Relaxed surfaces of HgBeO2 (P-1)

Miller indices refer to the conventional cell with roughly a = 5.4 Å, b = 4.6 Å, c = 17.6 Å, alpha = 85.0°, beta = 90.0°, gamma = 90.0°. A slab's termination, or an adsorbate's site, needn't be the most stable one. Unless it was free, the lattice is the bulk crystal's, which may come from another functional.

A (001) slab (8 Be, 8 Hg and 16 O atoms), relaxed in r2SCAN+rVV10 with the first 9 atoms held:
32
Lattice="4.5749 0 0 -0.0962 5.4369 0 0 0 28.8425" pbc="T T F"
O 0.972 0.629 11.58
O 1.679 3.311 12.63
Hg 0.244 2.192 13.536
Hg 2.475 4.919 13.54
O 3.383 1.081 14.454
O 4.127 3.761 15.469
Hg 2.679 2.701 16.387
Hg 0.321 5.368 16.36
O 1.143 1.628 17.139
O 1.379 2.608 6.857
Hg 0.039 1.458 7.778
Hg 2.26 4.117 7.795
O 3.279 0.232 8.668
O 3.778 2.906 9.743
Hg 2.381 1.755 10.656
Hg 0.044 4.481 10.666
Be 1.33 1.397 18.813
O 2.895 1.352 19.124
O 0.51 5.42 19.11
Be 3.646 0.008 19.207
O 2.833 4.07 19.192
O 0.596 2.686 19.499
Be 3.578 2.7 19.542
Be 1.297 4.121 19.522
Be 0.593 2.67 21.236
O 3.56 2.729 21.426
O 1.279 4.132 21.443
Be 2.824 4.106 21.546
Be 0.606 0.044 21.663
O 3.64 0.02 21.709
Be 2.838 1.357 21.654
O 1.323 1.386 21.796
